Relaxed structures: P63/mmc Ti2AlN(0001) on P6/mmm TaB2(10-11)

5 cells of Ti2AlN(0001) on 3 of TaB2(10-11), with [11-20] along [1-210]; the film is strained by +3.6% and −1.0% in the plane and −0.6% along its normal. The learned potential PET-MAD placed the film on the substrate, for up to three pairs of terminations. DFT then relaxed up to 6 Å on each side of the interface, with the rest of the substrate held and the rest of the film rigid, and the same atoms of each slab alone.

The interface (10 Al, 36 B, 10 N, 18 Ta and 20 Ti atoms), relaxed in r2SCAN+rVV10:
94
Lattice="3.082 0 0 -1.541 12.757 0 0 0 38.4" pbc="T T F"
B 0.002 1.838 7.056
B 1.543 6.091 7.056
B 0.002 10.343 7.056
B 1.542 2.491 7.331
B 0.001 6.744 7.331
B 1.542 10.996 7.331
Ta 1.542 0.058 7.461
Ta 0.001 4.311 7.461
Ta 1.542 8.563 7.461
B 1.542 3.587 9.097
B 0.001 7.839 9.097
B 1.542 12.091 9.097
Ta 0.002 1.771 9.452
Ta 1.543 6.023 9.452
Ta 0.002 10.276 9.452
B 0 4.177 9.776
B 1.541 8.43 9.776
B 0 12.682 9.776
B 1.541 1.073 11.167
B 0 5.325 11.167
B 1.541 9.577 11.167
Ta 1.541 3.482 11.509
Ta 0 7.734 11.509
Ta 1.541 11.986 11.509
B 0 1.632 11.858
B 1.541 5.884 11.858
B 0 10.136 11.858
B 0 2.749 13.243
B 1.541 7.001 13.243
B 0 11.253 13.243
Ta 1.543 0.902 13.586
Ta 0.005 5.16 13.609
Ta 1.544 9.399 13.554
B -0.004 7.559 13.937
B 1.539 11.813 13.928
B 1.538 3.304 13.979
B 0.003 0.215 15.337
B 0.002 8.729 15.299
B 1.544 4.463 15.378
Ta 0.003 11.127 15.59
Ta 0.003 2.616 15.696
Ta 1.542 6.896 15.688
B 1.542 0.796 15.976
B 1.541 9.291 15.957
B -0.001 5.069 16.057
B 0 6.258 17.522
Ta 0.002 0.088 17.664
Ta 1.539 4.412 17.703
Ta 0 8.738 17.676
B 0 11.07 17.865
B 1.54 6.858 18.229
B 0 2.549 18.315
B 1.542 10.487 18.41
B 1.541 1.84 18.608
Ti 0 6.091 19.96
Ti 1.541 8.633 20.145
Ti 0 11.178 20.105
Ti -0.002 1.066 20.271
Ti 1.541 3.473 20.253
N 1.541 5.25 21.297
N 0 7.765 21.284
N 1.54 0.139 21.376
N 0 2.708 21.438
N 1.542 10.324 21.372
Ti 1.54 6.928 22.423
Ti 0 9.477 22.444
Ti 0 4.44 22.483
Ti 1.541 12.034 22.475
Ti 1.541 1.846 22.554
Al -0.001 1.027 24.702
Al 1.54 3.578 24.702
Al -0.001 6.129 24.702
Al 1.54 8.681 24.702
Al -0.001 11.232 24.702
Ti 1.541 1.862 26.897
Ti 0 4.413 26.897
Ti 1.541 6.964 26.897
Ti 0 9.516 26.897
Ti 1.541 12.067 26.897
N 1.543 0.155 28.04
N 0.002 2.707 28.04
N 1.543 5.258 28.04
N 0.002 7.809 28.04
N 1.543 10.361 28.04
Ti 0.003 1.002 29.197
Ti 1.544 3.553 29.197
Ti 0.003 6.105 29.197
Ti 1.544 8.656 29.197
Ti 0.003 11.207 29.197
Al 1.552 1.823 31.415
Al 0.011 4.374 31.415
Al 1.552 6.926 31.415
Al 0.011 9.477 31.415
Al 1.552 12.028 31.415

The strained slab of P63/mmc Ti2AlN(0001) alone (10 Al, 10 N and 20 Ti atoms), relaxed in r2SCAN+rVV10:
40
Lattice="3.082 0 0 -1.541 12.757 0 0 0 25.6" pbc="T T F"
Ti 0 0.98 7.19
Ti 1.541 3.531 7.19
Ti 0 6.083 7.19
Ti 1.541 8.634 7.19
Ti 0 11.186 7.19
N 1.541 0.134 8.304
N 0 2.685 8.304
N 1.541 5.237 8.304
N 0 7.788 8.304
N 1.541 10.34 8.304
Ti 1.541 1.836 9.454
Ti 0 4.387 9.454
Ti 1.541 6.939 9.454
Ti 0 9.49 9.454
Ti 1.541 12.041 9.454
Al 0 1.014 11.684
Al 1.541 3.565 11.684
Al 0 6.116 11.684
Al 1.541 8.668 11.684
Al 0 11.219 11.684
Ti 1.542 1.849 13.879
Ti 0.001 4.4 13.879
Ti 1.542 6.951 13.879
Ti 0.001 9.503 13.879
Ti 1.542 12.054 13.879
N 1.543 0.142 15.022
N 0.002 2.693 15.022
N 1.543 5.245 15.022
N 0.002 7.796 15.022
N 1.543 10.348 15.022
Ti 0.004 0.989 16.179
Ti 1.545 3.54 16.179
Ti 0.004 6.092 16.179
Ti 1.545 8.643 16.179
Ti 0.004 11.194 16.179
Al 1.552 1.81 18.397
Al 0.011 4.361 18.397
Al 1.552 6.913 18.397
Al 0.011 9.464 18.397
Al 1.552 12.015 18.397
